Relaxed point defects in LaMg3Sb3 (R-3)

Each is one defect in a periodic cell, named by the atoms that it adds and removes. Nearby atoms may have rearranged, and its site needn't be the most stable one. Unless it was free, the lattice is the bulk crystal's, which may come from another functional.

Sn in place of one Sb atom (La8Mg24Sb23Sn, charge +1, atomic moments summing to 1 μB), relaxed in r2SCAN+rVV10:
56
Lattice="-8.1218 -4.6891 7.5496 0 9.3783 7.5496 -8.1218 4.6891 -7.5496" pbc="T T T"
La -8.123 4.704 -3.795
Sb -6.823 2.377 -1.902
Sb -10.797 4.716 -1.908
Sb -6.743 6.992 -1.926
Mg -9.556 2.314 -1.017
Mg -5.354 4.65 -1.02
Mg -9.435 7.069 -1.036
Mg -10.839 -0.088 0.999
Mg -2.719 -0.055 1
Mg -14.956 2.387 0.996
Mg -6.829 2.394 1.017
Mg -10.777 4.695 1.032
Mg -2.634 4.719 0.999
Mg -6.759 6.988 0.981
Mg -6.688 11.756 1.01
Mg -10.872 9.473 1.078
Sb -5.427 0.043 1.892
Sb -13.547 0.052 1.898
Sb -9.521 2.29 1.9
Sb -1.397 2.322 1.903
Sb -13.515 4.661 1.908
Sb -5.369 4.68 1.901
Sn -9.496 7.037 1.948
Sb -5.44 9.355 1.9
Sb -9.411 11.739 1.907
La -8.118 -0.013 3.753
La -12.18 2.338 3.764
La -4.07 2.334 3.767
La -12.233 7.024 3.785
La -4.048 7.043 3.753
La -8.103 9.427 3.798
Sb -6.828 -2.33 5.631
Sb -10.792 0.033 5.63
Sb -6.76 2.294 5.626
Sb -10.88 4.706 5.619
Sb -14.869 7.071 5.646
Sb -6.734 7.065 5.604
Sb -10.824 9.329 5.626
Sb -2.701 9.327 5.637
Sb -2.754 4.683 5.697
Mg -9.55 -2.368 6.533
Mg -5.37 -0.051 6.535
Mg -9.467 2.419 6.524
Mg -13.601 4.673 6.529
Mg -5.495 4.657 6.535
Mg -9.428 6.99 6.517
Mg -1.311 6.989 6.543
Mg -13.532 9.457 6.528
Mg -5.417 9.458 6.527
Mg -6.779 2.261 8.538
Mg -10.872 4.734 8.538
Mg -6.699 7.056 8.54
Sb -9.486 2.396 9.442
Sb -9.42 7.007 9.439
Sb -5.461 4.642 9.452
La -8.14 4.697 11.327

Sn in place of one Sb atom (La8Mg24Sb23Sn, atomic moments summing to 0.5 μB), relaxed in r2SCAN+rVV10:
56
Lattice="-8.1218 -4.6891 7.5496 0 9.3783 7.5496 -8.1218 4.6891 -7.5496" pbc="T T T"
La -8.121 4.702 -3.8
Sb -6.829 2.376 -1.899
Sb -10.798 4.721 -1.91
Sb -6.752 6.988 -1.901
Mg -9.555 2.313 -1.019
Mg -5.353 4.651 -1.01
Mg -9.453 7.078 -1.009
Mg -10.842 -0.088 0.995
Mg -2.724 -0.067 0.996
Mg -14.962 2.385 0.994
Mg -6.836 2.4 1.021
Mg -10.781 4.725 1.036
Mg -2.631 4.715 1.001
Mg -6.787 6.968 1.037
Mg -6.694 11.755 1.002
Mg -10.881 9.404 1.081
Sb -5.431 0.048 1.894
Sb -13.55 0.053 1.892
Sb -9.534 2.294 1.895
Sb -1.4 2.309 1.896
Sb -13.519 4.657 1.903
Sb -5.344 4.669 1.908
Sn -9.471 7.043 1.945
Sb -5.434 9.358 1.902
Sb -9.418 11.726 1.903
La -12.211 7.039 3.748
La -4.039 7.042 3.749
La -8.131 -0.001 3.757
La -12.188 2.335 3.769
La -4.064 2.343 3.763
La -8.107 9.397 3.768
Sb -6.829 -2.327 5.629
Sb -10.79 0.038 5.632
Sb -6.756 2.298 5.629
Sb -10.883 4.712 5.617
Sb -14.863 7.073 5.638
Sb -6.723 7.074 5.62
Sb -10.816 9.322 5.625
Sb -2.698 9.329 5.637
Sb -2.751 4.685 5.676
Mg -9.549 -2.368 6.529
Mg -5.368 -0.049 6.538
Mg -9.465 2.423 6.525
Mg -13.604 4.668 6.536
Mg -5.482 4.668 6.538
Mg -9.412 6.989 6.514
Mg -1.308 6.985 6.542
Mg -13.524 9.454 6.521
Mg -5.407 9.464 6.526
Mg -6.783 2.27 8.543
Mg -10.876 4.742 8.542
Mg -6.707 7.065 8.546
Sb -9.487 2.398 9.439
Sb -5.479 4.664 9.444
Sb -9.421 7.015 9.44
La -8.128 4.689 11.319

Sn in place of one Sb atom (La16Mg48Sb47Sn, charge -1), relaxed in r2SCAN+rVV10:
112
Lattice="-8.1218 -14.0674 0 -16.2436 0 0 -8.1218 -4.6891 -15.0992" pbc="T T T"
Mg -23.069 -16.369 -14.098
Mg -14.945 -16.37 -14.094
Mg -26.998 -14.043 -14.091
Mg -18.882 -14.042 -14.095
Mg -23.017 -11.803 -14.097
Mg -14.899 -11.801 -14.098
Mg -19.013 -9.334 -14.097
Mg -10.886 -9.33 -14.094
Mg -22.937 -7.007 -14.096
Mg -14.812 -7.002 -14.097
Mg -18.959 -4.768 -14.104
Mg -10.84 -4.77 -14.097
Sb -25.757 -16.452 -13.193
Sb -17.637 -16.453 -13.212
Sb -21.605 -14.09 -13.196
Sb -13.482 -14.086 -13.199
Sb -25.724 -11.67 -13.194
Sb -17.602 -11.674 -13.196
Sb -21.701 -9.424 -13.191
Sb -13.577 -9.422 -13.196
Sb -17.538 -7.056 -13.204
Sb -9.419 -7.054 -13.196
Sb -21.664 -4.639 -13.191
Sb -13.54 -4.636 -13.19
La -28.428 -16.417 -11.322
La -20.29 -16.407 -11.311
La -20.305 -11.738 -11.336
La -12.184 -11.725 -11.336
La -24.362 -9.368 -11.322
La -16.248 -9.378 -11.324
La -16.239 -4.687 -11.345
La -8.127 -4.674 -11.33
Sb -23 -16.465 -9.459
Sb -14.883 -16.456 -9.475
Sb -18.991 -14.066 -9.466
Sb -27.118 -14.049 -9.464
Sb -22.97 -11.678 -9.459
Sb -14.851 -11.686 -9.459
Sb -18.945 -9.434 -9.462
Sb -10.823 -9.429 -9.459
Sb -23.068 -7.007 -9.451
Sb -14.943 -7.019 -9.465
Sb -10.793 -4.653 -9.472
Sb -18.906 -4.65 -9.457
Mg -25.702 -16.335 -8.558
Mg -21.709 -14.093 -8.558
Mg -13.603 -14.103 -8.554
Mg -25.658 -11.767 -8.559
Mg -17.549 -11.785 -8.553
Mg -21.649 -9.294 -8.56
Mg -13.529 -9.305 -8.557
Mg -17.669 -7.063 -8.564
Mg -9.557 -7.048 -8.555
Mg -21.603 -4.715 -8.557
Mg -13.471 -4.741 -8.554
Mg -17.586 -16.358 -8.461
Mg -18.969 -14.088 -6.503
Mg -10.878 -14.02 -6.544
Mg -22.94 -11.696 -6.542
Mg -14.823 -11.699 -6.537
Mg -18.962 -9.456 -6.548
Mg -10.838 -9.46 -6.541
Mg -14.955 -6.993 -6.546
Mg -6.834 -6.973 -6.536
Mg -18.877 -4.666 -6.539
Mg -10.76 -4.621 -6.518
Mg -14.896 -2.421 -6.543
Mg -6.825 -2.401 -6.525
Sb -21.704 -14.097 -5.661
Sb -13.55 -14.092 -5.651
Sb -17.551 -11.728 -5.652
Sb -17.641 -7.08 -5.651
Sb -9.419 -11.743 -5.645
Sb -21.669 -9.32 -5.649
Sb -13.544 -9.328 -5.648
Sb -9.525 -7.081 -5.648
Sb -13.513 -4.724 -5.648
Sb -5.355 -4.701 -5.648
Sb -17.602 -2.295 -5.647
Sn -9.461 -2.34 -5.554
La -24.347 -14.077 -3.766
La -16.264 -14.1 -3.809
La -16.244 -9.398 -3.782
La -8.128 -9.378 -3.788
La -20.299 -7.026 -3.771
La -12.188 -7.024 -3.771
La -12.144 -2.345 -3.831
La -4.065 -2.334 -3.79
Sb -18.946 -14.118 -1.902
Sb -10.821 -14.119 -1.909
Sb -23.058 -11.703 -1.91
Sb -14.94 -11.702 -1.907
Sb -18.908 -9.337 -1.904
Sb -10.788 -9.338 -1.909
Sb -14.886 -7.084 -1.908
Sb -6.76 -7.086 -1.908
Sb -18.999 -4.668 -1.909
Sb -10.886 -4.679 -1.901
Sb -14.845 -2.302 -1.905
Sb -6.712 -2.303 -1.899
Mg -21.64 -13.995 -1.01
Mg -13.528 -13.987 -1.011
Mg -17.663 -11.759 -1.018
Mg -9.544 -11.751 -1.021
Mg -21.597 -9.423 -1.015
Mg -13.481 -9.428 -1.015
Mg -17.586 -6.956 -1.01
Mg -9.468 -6.955 -1.012
Mg -13.606 -4.712 -1.015
Mg -5.483 -4.713 -1.015
Mg -17.528 -2.387 -1.015
Mg -9.412 -2.395 -1.043

Zn in place of one La atom (La7Mg24Sb24Zn, charge -1), relaxed in r2SCAN+rVV10:
56
Lattice="-8.1218 -4.6891 7.5496 0 9.3783 7.5496 -8.1218 4.6891 -7.5496" pbc="T T T"
Zn -9.708 4.563 -4.191
Sb -6.815 2.384 -1.93
Sb -6.742 7.009 -1.929
Sb -10.772 4.764 -1.832
Mg -5.421 4.655 -1.079
Mg -9.474 2.336 -1.002
Mg -9.381 7.143 -1.037
Mg -2.774 -0.071 0.81
Mg -6.741 7.001 0.949
Mg -10.832 -0.049 1.004
Mg -6.791 2.362 0.956
Mg -2.675 4.682 1.025
Mg -10.904 9.457 1.038
Mg -14.923 2.298 1.097
Mg -10.658 4.717 1.109
Mg -6.658 11.83 1.093
Sb -13.477 0.043 1.941
Sb -5.378 0.023 1.934
Sb -1.396 2.227 1.929
Sb -9.467 2.3 1.943
Sb -13.419 4.65 1.871
Sb -5.381 4.67 1.908
Sb -9.458 7.142 1.903
Sb -5.429 9.374 1.934
Sb -9.403 11.749 1.894
La -4.077 7.021 3.734
La -8.109 -0.011 3.769
La -12.231 2.297 3.808
La -4.069 2.373 3.798
La -12.164 7.044 3.785
La -8.072 9.43 3.822
Sb -2.713 9.351 5.544
Sb -10.863 4.72 5.648
Sb -10.784 9.354 5.621
Sb -6.825 -2.349 5.67
Sb -10.778 0.015 5.677
Sb -6.753 2.285 5.655
Sb -2.75 4.736 5.667
Sb -14.815 7.094 5.679
Sb -6.713 7.061 5.655
Mg -9.535 -2.395 6.547
Mg -5.363 -0.082 6.525
Mg -9.466 2.414 6.544
Mg -5.48 4.656 6.542
Mg -9.404 7 6.536
Mg -1.277 7.04 6.516
Mg -5.438 9.488 6.522
Mg -13.602 4.65 6.553
Mg -13.471 9.463 6.616
Mg -6.768 2.232 8.565
Mg -10.874 4.741 8.558
Mg -6.679 7.056 8.562
Sb -5.461 4.631 9.448
Sb -9.481 2.373 9.454
Sb -9.396 7.018 9.451
La -8.083 4.676 11.337
